Relaxed structures from a DFT study of Ti on W's site beside O on Se's site in free-standing monolayer 2H-WSe2

They can include metastable forms and reference structures, such as a clean host or a free molecule. Learned potentials proposed many of the starting structures, and made any amorphous part.

A slab (OSe71TiW35, charge +2), relaxed in r2SCAN+rVV10:
108
Lattice="19.7951 0 0 -9.8975 17.143 0 0 0 19" pbc="T T F"
Se 0.003 1.935 7.678
Se 3.287 1.9 7.919
Se 16.489 1.921 7.909
Se -1.674 4.77 7.897
Se 1.667 4.801 7.874
Se 4.965 4.763 7.95
Se -3.309 7.628 7.942
Se 0 7.642 7.922
Se 3.305 7.624 7.949
Se -4.905 16.176 7.943
Se 6.597 1.911 7.97
Se 9.902 1.911 7.977
Se 13.191 1.908 7.965
Se 8.25 4.761 7.979
Se 11.541 4.767 7.975
Se 14.835 4.768 7.953
Se 6.603 7.623 7.968
Se 9.9 7.62 7.985
Se 13.19 7.617 7.973
Se -4.945 10.468 7.975
Se -1.652 10.479 7.957
Se 1.648 10.486 7.952
Se 4.95 10.47 7.971
Se 8.251 10.474 7.979
Se 11.543 10.479 7.982
Se -6.567 13.305 7.956
Se -3.29 13.331 7.972
Se 0.004 13.335 7.965
Se 3.287 13.33 7.964
Se 6.567 13.313 7.954
Se 9.905 13.358 7.985
Se -8.23 16.184 8.004
Se -1.639 16.191 7.97
Se 1.639 16.195 7.963
Se 4.927 16.19 7.953
Se 8.233 16.172 7.969
W -1.557 2.818 9.493
W 1.554 2.882 9.479
W 6.603 0.006 9.632
W 9.898 0.004 9.641
W 13.188 -0.001 9.628
W 16.489 0.027 9.591
Ti -0.046 0.198 9.593
W 4.903 2.853 9.611
W 8.246 2.853 9.643
W 11.556 2.866 9.642
W 14.867 2.858 9.612
W -3.291 5.719 9.599
W -0.003 5.708 9.555
W 3.295 5.696 9.595
W 6.594 5.722 9.635
W 9.895 5.713 9.649
W 13.198 5.71 9.638
W -1.649 8.561 9.61
W 1.646 8.575 9.609
W 4.945 8.561 9.632
W 8.243 8.569 9.647
W 11.553 8.576 9.649
W 14.849 8.558 9.635
W -6.595 11.422 9.644
W -3.29 11.425 9.635
W -0.002 11.425 9.627
W 3.293 11.423 9.631
W 6.6 11.429 9.639
W 9.893 11.447 9.647
W -8.178 14.262 9.635
W -4.948 14.288 9.634
W -1.639 14.283 9.637
W 1.648 14.293 9.634
W 4.936 14.284 9.628
W 8.191 14.262 9.628
W -6.539 17.127 9.606
O 0.032 1.949 10.473
Se 3.173 1.915 11.223
Se 16.599 1.931 11.239
Se -1.608 4.693 11.212
Se 1.605 4.715 11.221
Se -8.248 16.234 11.22
Se 8.25 16.219 11.226
Se 6.565 1.914 11.292
Se 9.903 1.909 11.31
Se 13.224 1.907 11.294
Se 4.924 4.755 11.281
Se 8.237 4.759 11.309
Se 11.553 4.764 11.314
Se 14.875 4.757 11.282
Se -3.281 7.6 11.289
Se 0.002 7.589 11.259
Se 3.279 7.595 11.278
Se 6.587 7.617 11.312
Se 9.899 7.62 11.314
Se 13.204 7.611 11.31
Se -4.935 10.462 11.303
Se -1.643 10.457 11.293
Se 1.643 10.465 11.294
Se 4.941 10.466 11.299
Se 8.245 10.479 11.311
Se 11.545 10.483 11.314
Se -6.566 13.318 11.322
Se -3.291 13.332 11.301
Se 0.006 13.327 11.302
Se 3.291 13.33 11.299
Se 6.566 13.328 11.311
Se 9.9 13.374 11.289
Se -4.927 16.194 11.306
Se -1.647 16.191 11.304
Se 1.65 16.195 11.306
Se 4.955 16.208 11.279

A slab (OSe71TiW35, charge +2, net moment 2 μB), relaxed in r2SCAN+rVV10:
108
Lattice="19.7951 0 0 -9.8975 17.143 0 0 0 19" pbc="T T F"
Se 0 1.937 7.68
Se 3.295 1.911 7.914
Se 16.501 1.911 7.914
Se -1.67 4.789 7.88
Se 1.671 4.789 7.88
Se -3.307 7.626 7.946
Se 0 7.642 7.923
Se 3.307 7.626 7.946
Se -4.916 16.184 7.944
Se 4.916 16.184 7.945
Se 6.599 1.911 7.966
Se 9.898 1.912 7.975
Se 13.196 1.911 7.966
Se 4.962 4.766 7.95
Se 8.252 4.764 7.976
Se 11.543 4.764 7.976
Se 14.833 4.766 7.95
Se 6.604 7.62 7.968
Se 9.898 7.62 7.984
Se 13.191 7.62 7.968
Se -4.948 10.47 7.972
Se -1.65 10.484 7.952
Se 1.65 10.484 7.953
Se 4.948 10.471 7.973
Se 8.252 10.477 7.98
Se 11.543 10.477 7.98
Se -6.568 13.31 7.951
Se -3.29 13.332 7.969
Se 0 13.336 7.963
Se 3.29 13.332 7.969
Se 6.567 13.311 7.951
Se 9.897 13.361 7.985
Se -8.231 16.18 7.985
Se -1.64 16.195 7.967
Se 1.64 16.195 7.967
Se 8.233 16.18 7.987
W -1.556 2.86 9.485
W 1.557 2.861 9.485
W 3.337 0.003 9.598
W 6.603 0.004 9.629
W 9.898 0.006 9.64
W 13.192 0.003 9.629
W 16.458 0.003 9.599
Ti 0.001 0.2 9.595
W 4.915 2.858 9.611
W 8.243 2.859 9.642
W 11.552 2.858 9.642
W 14.88 2.857 9.611
W -3.291 5.705 9.596
W 0 5.705 9.554
W 3.291 5.705 9.597
W 6.595 5.718 9.635
W 9.898 5.714 9.648
W 13.2 5.718 9.635
W -1.648 8.57 9.608
W 1.648 8.57 9.609
W 4.946 8.56 9.633
W 8.241 8.572 9.647
W 11.554 8.572 9.647
W 14.849 8.56 9.632
W -6.599 11.428 9.64
W -3.291 11.424 9.632
W 0 11.426 9.626
W 3.29 11.423 9.632
W 6.599 11.429 9.641
W 9.897 11.447 9.646
W -8.18 14.26 9.631
W -4.947 14.29 9.63
W -1.642 14.289 9.634
W 1.642 14.289 9.635
W 4.947 14.289 9.63
W 8.18 14.26 9.631
O -0.001 1.952 10.476
Se 3.183 1.924 11.229
Se 16.613 1.924 11.228
Se -1.606 4.706 11.22
Se 1.606 4.706 11.221
Se -8.249 16.227 11.224
Se 8.249 16.227 11.224
Se 6.567 1.912 11.292
Se 9.898 1.91 11.31
Se 13.228 1.912 11.292
Se 4.923 4.757 11.281
Se 8.24 4.762 11.31
Se 11.556 4.762 11.31
Se 14.873 4.756 11.281
Se -3.281 7.597 11.281
Se 0 7.588 11.256
Se 3.281 7.598 11.282
Se 6.588 7.615 11.311
Se 9.898 7.62 11.313
Se 13.207 7.614 11.311
Se -4.939 10.466 11.299
Se -1.643 10.462 11.293
Se 1.643 10.462 11.293
Se 4.939 10.466 11.3
Se 8.248 10.481 11.311
Se 11.547 10.481 11.311
Se -6.566 13.323 11.319
Se -3.293 13.333 11.297
Se 0 13.328 11.302
Se 3.292 13.333 11.297
Se 6.566 13.324 11.32
Se 9.898 13.375 11.287
Se -4.941 16.202 11.295
Se -1.649 16.195 11.304
Se 1.649 16.195 11.304
Se 4.941 16.201 11.295

A slab (OSe71TiW35), relaxed in r2SCAN+rVV10:
108
Lattice="19.7951 0 0 -9.8975 17.143 0 0 0 19" pbc="T T F"
Se -0.001 1.928 7.684
Se 3.299 1.917 7.922
Se 16.496 1.917 7.923
Se -1.667 4.773 7.906
Se 1.667 4.772 7.906
Se 0 7.636 7.934
Se 6.598 1.909 7.976
Se 9.898 1.911 7.986
Se 13.198 1.91 7.977
Se 4.96 4.765 7.961
Se 8.251 4.764 7.983
Se 11.544 4.764 7.983
Se 14.836 4.765 7.962
Se -3.303 7.621 7.957
Se 3.303 7.621 7.957
Se 6.602 7.62 7.979
Se 9.898 7.622 7.988
Se 13.194 7.621 7.979
Se -4.944 10.47 7.978
Se -1.649 10.48 7.966
Se 1.65 10.48 7.966
Se 4.945 10.47 7.979
Se 8.251 10.482 7.985
Se 11.544 10.482 7.984
Se -6.565 13.313 7.962
Se -3.286 13.331 7.974
Se 0 13.335 7.974
Se 3.287 13.331 7.975
Se 6.564 13.313 7.963
Se 9.897 13.368 7.992
Se -8.226 16.182 7.988
Se -4.918 16.187 7.958
Se -1.639 16.193 7.973
Se 1.64 16.193 7.974
Se 4.918 16.187 7.96
Se 8.224 16.182 7.989
W -1.563 2.831 9.504
W 1.563 2.831 9.503
W 3.323 0.016 9.601
W 6.609 0 9.636
W 9.898 0.001 9.646
W 13.186 0 9.637
W 16.471 0.016 9.602
Ti 0 0.21 9.589
W 4.918 2.861 9.62
W 8.241 2.861 9.647
W 11.555 2.861 9.648
W 14.877 2.861 9.621
W -3.292 5.706 9.609
W 0 5.708 9.569
W 3.292 5.705 9.609
W 6.596 5.715 9.641
W 13.199 5.715 9.642
W -4.942 8.562 9.639
W -1.646 8.565 9.619
W 1.647 8.565 9.619
W 4.943 8.562 9.639
W 8.245 8.576 9.649
W 11.551 8.576 9.649
W -6.593 11.426 9.644
W -3.291 11.426 9.639
W 0 11.425 9.635
W 3.292 11.425 9.639
W 6.593 11.426 9.645
W 9.898 11.451 9.647
W -8.183 14.272 9.634
W -4.937 14.285 9.635
W -1.644 14.289 9.641
W 1.645 14.289 9.642
W 4.937 14.285 9.636
W 8.182 14.272 9.635
W 9.898 5.715 9.651
O 0 1.937 10.488
Se 3.191 1.925 11.245
Se 16.604 1.926 11.246
Se -1.607 4.697 11.226
Se 1.607 4.697 11.225
Se -8.247 16.229 11.221
Se 8.247 16.229 11.222
Se 6.568 1.91 11.296
Se 9.897 1.909 11.31
Se 13.227 1.91 11.297
Se 4.925 4.757 11.289
Se 8.241 4.763 11.313
Se 11.554 4.763 11.313
Se 14.87 4.758 11.29
Se -3.281 7.597 11.29
Se 0 7.588 11.269
Se 3.281 7.597 11.29
Se 6.59 7.616 11.31
Se 9.898 7.623 11.313
Se 13.205 7.617 11.31
Se -4.938 10.466 11.304
Se -1.644 10.461 11.297
Se 1.644 10.461 11.297
Se 4.938 10.466 11.305
Se 8.248 10.485 11.311
Se 11.547 10.486 11.31
Se -6.566 13.325 11.315
Se -3.29 13.332 11.304
Se 0 13.328 11.304
Se 3.29 13.332 11.305
Se 6.566 13.325 11.316
Se 9.898 13.38 11.287
Se -4.945 16.205 11.291
Se -1.648 16.193 11.31
Se 1.648 16.193 11.311
Se 4.945 16.205 11.292

A slab (OSe71TiW35, net moment 2 μB), relaxed in r2SCAN+rVV10:
108
Lattice="19.7951 0 0 -9.8975 17.143 0 0 0 19" pbc="T T F"
Se -0.001 1.937 7.685
Se 3.284 1.907 7.932
Se 16.494 1.921 7.909
Se -1.67 4.77 7.904
Se 1.665 4.793 7.885
Se -0.003 7.639 7.932
Se -4.919 16.178 7.94
Se 8.245 16.179 7.949
Se 6.594 1.909 7.97
Se 9.899 1.911 7.979
Se 13.198 1.91 7.968
Se 4.957 4.765 7.953
Se 8.249 4.762 7.982
Se 11.544 4.764 7.98
Se 14.836 4.768 7.958
Se -3.306 7.623 7.954
Se 3.303 7.623 7.958
Se 6.601 7.62 7.977
Se 9.898 7.619 7.988
Se 13.193 7.619 7.98
Se -4.948 10.471 7.977
Se -1.651 10.481 7.964
Se 1.65 10.483 7.962
Se 4.949 10.473 7.975
Se 8.248 10.474 7.98
Se 11.546 10.476 7.985
Se -6.579 13.317 7.958
Se -3.294 13.331 7.975
Se 0.001 13.336 7.969
Se 3.294 13.334 7.969
Se 6.581 13.319 7.956
Se 9.9 13.342 7.981
Se -8.242 16.184 7.976
Se -1.642 16.194 7.972
Se 1.645 16.194 7.967
Se 4.937 16.191 7.952
W -1.562 2.819 9.499
W 1.535 2.872 9.492
W 6.595 0 9.63
W 9.901 0.004 9.64
W 13.196 0.001 9.627
W 16.499 0.029 9.587
Ti -0.035 0.176 9.566
W 4.917 2.863 9.614
W 8.241 2.854 9.643
W 11.555 2.86 9.643
W 14.875 2.86 9.614
W -3.292 5.71 9.607
W 0.002 5.707 9.565
W 3.291 5.699 9.604
W 6.59 5.713 9.638
W 13.199 5.712 9.64
W -4.943 8.563 9.639
W -1.649 8.565 9.617
W 1.644 8.569 9.616
W 4.944 8.565 9.636
W 8.244 8.571 9.649
W -6.593 11.43 9.644
W -3.296 11.424 9.637
W 0 11.427 9.631
W 3.294 11.428 9.634
W 6.597 11.43 9.64
W 9.893 11.433 9.645
W -8.205 14.264 9.629
W -4.951 14.293 9.632
W -1.644 14.287 9.637
W 1.649 14.29 9.635
W 4.949 14.287 9.627
W 8.209 14.277 9.623
W -6.555 17.126 9.599
W 9.897 5.713 9.65
W 11.55 8.572 9.65
O 0.018 1.952 10.493
Se 3.178 1.914 11.217
Se 16.603 1.924 11.24
Se -1.607 4.689 11.222
Se 1.604 4.707 11.234
Se -8.269 16.245 11.23
Se 8.271 16.237 11.236
Se 6.564 1.909 11.291
Se 9.899 1.907 11.306
Se 13.229 1.907 11.291
Se 4.921 4.753 11.287
Se 8.238 4.759 11.308
Se 11.554 4.76 11.311
Se 14.872 4.754 11.286
Se -3.281 7.597 11.291
Se -0.002 7.587 11.265
Se 3.281 7.597 11.282
Se 6.587 7.615 11.308
Se 9.897 7.619 11.314
Se 13.205 7.614 11.31
Se -4.941 10.469 11.305
Se -1.645 10.463 11.294
Se 1.645 10.465 11.294
Se 4.941 10.472 11.3
Se 8.244 10.48 11.311
Se 11.547 10.482 11.31
Se -6.583 13.335 11.315
Se -3.297 13.335 11.297
Se 0.003 13.331 11.3
Se 3.3 13.338 11.297
Se 6.584 13.338 11.307
Se 9.896 13.363 11.285
Se -4.946 16.197 11.301
Se -1.65 16.195 11.3
Se 1.657 16.195 11.302
Se 4.97 16.211 11.276

A slab (OSe71TiW35, charge +1, net moment 1 μB), relaxed in r2SCAN+rVV10:
108
Lattice="19.7951 0 0 -9.8975 17.143 0 0 0 19" pbc="T T F"
Se 0.002 1.932 7.681
Se 3.293 1.909 7.922
Se 16.492 1.92 7.909
Se -1.67 4.772 7.897
Se 1.667 4.791 7.882
Se -3.307 7.624 7.947
Se -0.001 7.64 7.925
Se 3.305 7.623 7.95
Se -4.91 16.181 7.945
Se 6.598 1.91 7.969
Se 9.9 1.912 7.979
Se 13.195 1.909 7.968
Se 4.962 4.765 7.951
Se 8.251 4.762 7.978
Se 11.543 4.765 7.976
Se 14.834 4.767 7.955
Se 6.602 7.621 7.97
Se 9.899 7.62 7.985
Se 13.192 7.619 7.972
Se -4.946 10.469 7.974
Se -1.65 10.48 7.957
Se 1.649 10.483 7.955
Se 4.948 10.471 7.972
Se 8.251 10.477 7.978
Se 11.543 10.479 7.982
Se -6.566 13.309 7.954
Se -3.289 13.332 7.972
Se 0.002 13.336 7.966
Se 3.287 13.332 7.966
Se 6.566 13.312 7.953
Se 9.902 13.362 7.986
Se -8.229 16.183 7.995
Se -1.639 16.193 7.969
Se 1.64 16.195 7.965
Se 4.925 16.19 7.954
Se 8.232 16.177 7.974
W -1.567 2.826 9.494
W 1.553 2.867 9.488
W 6.605 0.002 9.631
W 9.899 0.003 9.64
W 13.186 0.001 9.629
W 16.486 0.024 9.592
Ti -0.025 0.207 9.59
W 4.915 2.861 9.613
W 8.243 2.857 9.642
W 11.556 2.863 9.642
W 14.874 2.86 9.613
W -3.29 5.711 9.6
W 0 5.708 9.558
W 3.292 5.7 9.599
W 6.595 5.717 9.635
W 9.897 5.714 9.648
W 13.197 5.714 9.637
W -1.649 8.564 9.611
W 1.646 8.57 9.61
W 4.944 8.562 9.632
W 8.243 8.573 9.645
W 11.553 8.575 9.646
W 14.851 8.56 9.634
W -6.594 11.426 9.642
W -3.291 11.424 9.634
W -0.001 11.425 9.627
W 3.292 11.425 9.631
W 6.599 11.427 9.638
W 9.894 11.448 9.644
W -8.177 14.261 9.633
W -4.946 14.289 9.632
W -1.642 14.288 9.636
W 1.647 14.291 9.634
W 4.939 14.285 9.628
W 8.184 14.267 9.628
W -6.55 17.138 9.602
O 0.017 1.948 10.482
Se 3.182 1.921 11.226
Se 16.602 1.93 11.241
Se -1.606 4.695 11.215
Se 1.605 4.71 11.224
Se -8.249 16.231 11.22
Se 8.251 16.223 11.223
Se 6.567 1.912 11.292
Se 9.9 1.909 11.307
Se 13.226 1.909 11.292
Se 4.924 4.757 11.283
Se 8.239 4.761 11.308
Se 11.554 4.763 11.311
Se 14.872 4.758 11.282
Se -3.281 7.598 11.286
Se 0 7.588 11.259
Se 3.28 7.596 11.279
Se 6.588 7.616 11.308
Se 9.898 7.621 11.311
Se 13.206 7.614 11.308
Se -4.937 10.464 11.3
Se -1.643 10.46 11.292
Se 1.644 10.463 11.292
Se 4.94 10.467 11.297
Se 8.246 10.481 11.309
Se 11.546 10.483 11.308
Se -6.565 13.321 11.319
Se -3.291 13.332 11.298
Se 0.003 13.328 11.299
Se 3.292 13.332 11.298
Se 6.566 13.326 11.311
Se 9.899 13.376 11.284
Se -4.934 16.198 11.299
Se -1.647 16.193 11.304
Se 1.65 16.194 11.305
Se 4.953 16.208 11.28

A slab (OSe71TiW35, charge +1, net moment 3 μB), relaxed in r2SCAN+rVV10:
108
Lattice="19.7951 0 0 -9.8975 17.143 0 0 0 19" pbc="T T F"
Se 0 1.944 7.689
Se 3.287 1.911 7.924
Se 16.508 1.911 7.927
Se -1.669 4.791 7.885
Se 1.668 4.792 7.883
Se 4.958 4.765 7.949
Se 0 7.64 7.931
Se -4.923 16.182 7.937
Se 4.924 16.183 7.941
Se 6.596 1.911 7.963
Se 9.898 1.911 7.971
Se 13.2 1.911 7.966
Se 8.25 4.763 7.974
Se 11.546 4.763 7.975
Se 14.838 4.765 7.953
Se -3.305 7.624 7.952
Se 3.305 7.625 7.951
Se 6.602 7.62 7.969
Se 9.898 7.619 7.979
Se 13.194 7.62 7.97
Se -4.949 10.472 7.971
Se -1.65 10.483 7.957
Se 1.651 10.483 7.957
Se 4.949 10.473 7.971
Se 8.248 10.475 7.976
Se 11.546 10.474 7.976
Se -6.582 13.319 7.953
Se -3.295 13.333 7.969
Se 0.001 13.336 7.963
Se 3.295 13.333 7.97
Se 6.582 13.319 7.954
Se 9.897 13.341 7.977
Se -8.242 16.184 7.965
Se -1.643 16.195 7.966
Se 1.645 16.195 7.968
Se 8.241 16.184 7.966
W -1.544 2.868 9.494
W 1.544 2.869 9.492
W 6.594 0.003 9.625
W 9.898 0.007 9.635
W 13.201 0.003 9.627
Ti 0 0.165 9.571
W 4.918 2.859 9.61
W 8.243 2.856 9.637
W 11.552 2.856 9.638
W 14.877 2.859 9.613
W -3.29 5.703 9.603
W 0 5.703 9.562
W 3.291 5.703 9.6
W 6.592 5.715 9.632
W 9.898 5.713 9.643
W 13.203 5.716 9.635
W -4.946 8.564 9.633
W -1.648 8.571 9.613
W 1.648 8.57 9.613
W 4.946 8.564 9.632
W 8.244 8.57 9.643
W 11.551 8.57 9.643
W -6.596 11.431 9.638
W -3.295 11.425 9.632
W 0 11.428 9.627
W 3.295 11.425 9.632
W 6.596 11.431 9.639
W 9.898 11.432 9.641
W -8.211 14.268 9.625
W -4.953 14.293 9.626
W -1.644 14.288 9.632
W 1.644 14.288 9.633
W 4.953 14.293 9.629
W 8.211 14.269 9.626
W -6.564 17.136 9.595
W 6.565 17.137 9.599
O 0 1.956 10.489
Se 3.181 1.917 11.22
Se 16.614 1.918 11.224
Se -1.606 4.708 11.234
Se 1.608 4.708 11.232
Se -8.264 16.241 11.235
Se 8.266 16.24 11.237
Se 6.567 1.911 11.288
Se 9.897 1.908 11.305
Se 13.228 1.911 11.291
Se 4.924 4.754 11.282
Se 8.239 4.76 11.303
Se 11.555 4.76 11.304
Se 14.872 4.755 11.284
Se -3.282 7.6 11.283
Se 0 7.59 11.26
Se 3.283 7.599 11.282
Se 6.59 7.614 11.305
Se 9.897 7.618 11.308
Se 13.205 7.615 11.306
Se -4.942 10.47 11.299
Se -1.645 10.467 11.292
Se 1.645 10.466 11.292
Se 4.942 10.469 11.299
Se 8.246 10.478 11.307
Se 11.549 10.479 11.307
Se -6.583 13.335 11.309
Se -3.298 13.336 11.293
Se 0 13.33 11.299
Se 3.298 13.336 11.294
Se 6.584 13.334 11.311
Se 9.898 13.358 11.286
Se -4.949 16.2 11.293
Se -1.653 16.196 11.296
Se 1.652 16.196 11.297
Se 4.949 16.2 11.296

A slab (OSe71TiW35, charge +1, net moment 1 μB), relaxed in HSE06:
108
Lattice="19.7233 0 0 -9.8616 17.0809 0 0 0 19" pbc="T T F"
Se 0 1.92 7.686
Se 3.281 1.901 7.92
Se 16.429 1.916 7.899
Se 4.944 4.749 7.94
Se -1.665 4.751 7.891
Se 1.66 4.776 7.87
Se 14.778 4.751 7.946
Se -3.295 7.595 7.939
Se -0.004 7.612 7.917
Se 3.292 7.595 7.941
Se -1.645 10.443 7.948
Se 1.642 10.445 7.946
Se -6.537 13.26 7.939
Se 6.538 13.261 7.937
Se -4.891 16.121 7.935
Se 4.91 16.135 7.949
Se 6.575 1.903 7.961
Se 9.864 1.906 7.97
Se 13.147 1.904 7.96
Se 8.222 4.746 7.969
Se 11.5 4.748 7.967
Se 6.579 7.593 7.96
Se 9.862 7.593 7.975
Se 13.144 7.592 7.963
Se -4.929 10.431 7.967
Se 4.929 10.433 7.964
Se 8.221 10.44 7.968
Se 11.502 10.442 7.973
Se -3.277 13.284 7.966
Se 0.001 13.288 7.958
Se 3.275 13.286 7.958
Se 9.867 13.319 7.985
Se -8.199 16.125 8
Se -1.632 16.136 7.961
Se 1.635 16.137 7.956
Se 8.201 16.117 7.97
W -1.573 2.812 9.489
W 1.548 2.869 9.48
W 0.002 5.686 9.548
W 6.58 0.001 9.62
W 9.865 0.005 9.628
W 13.137 0.003 9.618
W 16.429 0.036 9.584
Ti -0.038 0.218 9.593
W 8.214 2.848 9.63
W 4.902 2.856 9.601
W 11.512 2.854 9.63
W 14.819 2.852 9.602
W -3.281 5.689 9.589
W 3.28 5.678 9.586
W 6.57 5.696 9.622
W 9.861 5.694 9.634
W 13.147 5.695 9.624
W -1.645 8.534 9.599
W 1.639 8.539 9.597
W 4.927 8.53 9.619
W 8.212 8.544 9.632
W 11.511 8.544 9.634
W 14.796 8.528 9.622
W -6.571 11.39 9.63
W -3.279 11.381 9.622
W 0 11.384 9.615
W 3.278 11.386 9.619
W 6.576 11.389 9.626
W 9.857 11.401 9.633
W -8.13 14.199 9.625
W -4.931 14.237 9.622
W -1.635 14.238 9.624
W 1.64 14.241 9.622
W 4.926 14.23 9.616
W 8.135 14.211 9.617
W -6.513 17.074 9.596
O 0.022 1.939 10.475
Se 3.177 1.917 11.21
Se 16.535 1.928 11.234
Se -1.603 4.679 11.203
Se 1.6 4.698 11.215
Se -0.002 7.562 11.243
Se -8.216 16.167 11.209
Se 8.215 16.156 11.214
Se 6.545 1.907 11.276
Se 9.864 1.904 11.291
Se 13.177 1.904 11.277
Se 4.907 4.742 11.269
Se 8.209 4.745 11.291
Se 11.511 4.747 11.295
Se 14.815 4.743 11.267
Se -3.27 7.57 11.27
Se 3.268 7.569 11.262
Se 6.564 7.588 11.29
Se 9.861 7.594 11.294
Se 13.157 7.587 11.293
Se -4.92 10.425 11.284
Se -1.637 10.422 11.276
Se 1.638 10.425 11.275
Se 4.921 10.429 11.279
Se 8.215 10.443 11.294
Se 11.504 10.444 11.293
Se -6.535 13.269 11.314
Se -3.278 13.283 11.281
Se 0.003 13.28 11.284
Se 3.279 13.286 11.282
Se 6.536 13.273 11.304
Se 9.862 13.329 11.263
Se -4.911 16.137 11.291
Se -1.639 16.136 11.289
Se 1.645 16.136 11.29
Se 4.936 16.152 11.263

A slab (OSe71TiW35, charge +1, net moment 3 μB), relaxed in HSE06:
108
Lattice="19.7233 0 0 -9.8616 17.0809 0 0 0 19" pbc="T T F"
Se 0 1.945 7.694
Se 3.277 1.902 7.928
Se 16.447 1.902 7.928
Se 4.942 4.749 7.947
Se 14.782 4.749 7.947
Se -1.664 4.782 7.874
Se 1.664 4.782 7.874
Se -3.296 7.598 7.95
Se 0 7.616 7.927
Se 3.296 7.599 7.95
Se -6.556 13.268 7.948
Se 6.556 13.268 7.949
Se -4.9 16.12 7.933
Se 4.9 16.121 7.933
Se 6.574 1.904 7.963
Se 9.862 1.904 7.97
Se 13.15 1.904 7.963
Se 8.221 4.746 7.975
Se 11.503 4.746 7.975
Se 6.579 7.592 7.969
Se 9.862 7.59 7.98
Se 13.144 7.592 7.969
Se -4.932 10.434 7.97
Se -1.645 10.446 7.954
Se 1.645 10.447 7.954
Se 4.932 10.435 7.97
Se 8.218 10.434 7.976
Se 11.505 10.434 7.976
Se -3.283 13.284 7.969
Se 0 13.288 7.961
Se 3.283 13.284 7.969
Se 9.862 13.288 7.978
Se -8.211 16.127 7.97
Se -1.636 16.136 7.967
Se 1.637 16.136 7.967
Se 8.212 16.127 7.97
W -1.542 2.878 9.487
W 1.542 2.878 9.487
W 6.569 0.001 9.621
W 9.862 0.009 9.632
W 13.154 0.001 9.622
Ti 0 0.167 9.573
W 8.214 2.845 9.633
W 11.51 2.845 9.634
W 4.904 2.853 9.605
W 14.819 2.853 9.606
W -3.278 5.681 9.595
W 0 5.683 9.553
W 3.278 5.681 9.594
W 6.567 5.694 9.629
W 9.862 5.693 9.64
W 13.156 5.694 9.629
W -1.643 8.54 9.606
W 1.643 8.54 9.606
W 4.93 8.533 9.628
W 8.214 8.538 9.64
W 11.51 8.538 9.64
W 14.793 8.533 9.628
W -6.572 11.39 9.634
W -3.284 11.382 9.627
W 0 11.387 9.622
W 3.284 11.382 9.627
W 6.572 11.39 9.634
W 9.862 11.385 9.637
W -8.174 14.207 9.621
W -4.937 14.242 9.623
W -1.638 14.237 9.628
W 1.638 14.237 9.628
W 4.937 14.242 9.623
W 8.174 14.207 9.621
W -6.526 17.064 9.593
W 6.526 17.065 9.593
O 0 1.949 10.473
Se 3.173 1.91 11.206
Se 16.55 1.91 11.207
Se -1.601 4.698 11.227
Se 1.601 4.698 11.227
Se 0 7.563 11.248
Se -8.232 16.179 11.227
Se 8.233 16.179 11.227
Se 6.544 1.904 11.28
Se 9.862 1.901 11.298
Se 13.179 1.904 11.281
Se 4.905 4.738 11.275
Se 8.21 4.743 11.296
Se 11.514 4.743 11.296
Se 14.818 4.739 11.276
Se -3.271 7.571 11.271
Se 3.272 7.571 11.271
Se 6.566 7.586 11.298
Se 9.862 7.59 11.302
Se 13.158 7.586 11.298
Se -4.924 10.431 11.291
Se -1.639 10.427 11.283
Se 1.639 10.427 11.283
Se 4.924 10.431 11.291
Se 8.215 10.439 11.3
Se 11.508 10.439 11.3
Se -6.558 13.285 11.305
Se -3.286 13.286 11.284
Se 0 13.282 11.291
Se 3.287 13.286 11.284
Se 6.558 13.285 11.306
Se 9.862 13.306 11.276
Se -4.926 16.138 11.291
Se -1.646 16.137 11.288
Se 1.646 16.137 11.289
Se 4.926 16.138 11.292
